Relaxed surfaces of KNi2S2 (P-3m1)

Miller indices refer to the conventional cell with roughly a = 3.8 Å, c = 7.3 Å. A slab's termination, or an adsorbate's site, needn't be the most stable one. Unless it was free, the lattice is the bulk crystal's, which may come from another functional.

A (0001) slab (4 K, 8 Ni and 8 S atoms), relaxed in RPBE:
20
Lattice="3.7796 0 0 0 6.5464 0 0 0 30.8093" pbc="T T F"
K 0 0.008 7.972
S 1.89 1.112 10.105
S 0 4.346 10.114
Ni 0 2.192 10.812
Ni 1.89 5.444 10.803
Ni 1.89 1.095 12.382
Ni 0 4.365 12.371
S 0 2.183 13.081
S 1.89 5.457 13.063
K 1.89 3.275 15.407
K 0 6.544 15.403
S 1.89 1.09 17.729
S 0 4.362 17.746
Ni 0 2.179 18.427
Ni 1.89 5.454 18.439
Ni 1.89 1.081 19.997
Ni 0 4.376 20.007
S 0 2.161 20.704
S 1.89 5.474 20.696
K 1.89 3.265 22.837

A (0001) slab with Cl added as an adsorbate (1 Cl, 8 K, 16 Ni and 16 S atoms), relaxed in RPBE with the first 22 atoms held:
41
Lattice="3.7796 6.5464 0 -3.7796 6.5464 0 0 0 30.8093" pbc="T T F"
K 0 0.008 6.722
K 0 6.554 6.722
S 0 4.346 8.864
S -1.89 7.659 8.855
S 1.89 7.659 8.855
S 0 10.892 8.864
Ni 0 2.192 9.562
Ni -1.89 5.444 9.553
Ni 1.89 5.444 9.553
Ni 0 8.739 9.562
Ni 0 4.365 11.121
Ni -1.89 7.641 11.132
Ni 1.89 7.641 11.132
Ni 0 10.912 11.121
S 0 2.183 11.831
S -1.89 5.457 11.813
S 1.89 5.457 11.813
S 0 8.73 11.831
K -1.89 3.275 14.157
K 1.89 3.275 14.157
K 0 6.544 14.153
K 0 13.091 14.153
S 0 4.367 16.493
S -1.889 7.639 16.485
S 1.889 7.639 16.485
S 0 10.91 16.495
Ni 0 2.183 17.174
Ni -1.891 5.457 17.18
Ni 1.891 5.457 17.18
Ni 0 8.729 17.179
Ni 0 4.376 18.748
Ni -1.891 7.635 18.75
Ni 1.891 7.635 18.75
Ni 0 10.919 18.753
S 0 2.182 19.42
S -1.892 5.464 19.422
S 1.892 5.464 19.422
S 0 8.722 19.438
K -1.865 9.804 21.906
K 1.865 9.804 21.906
Cl 0 3.104 23.998
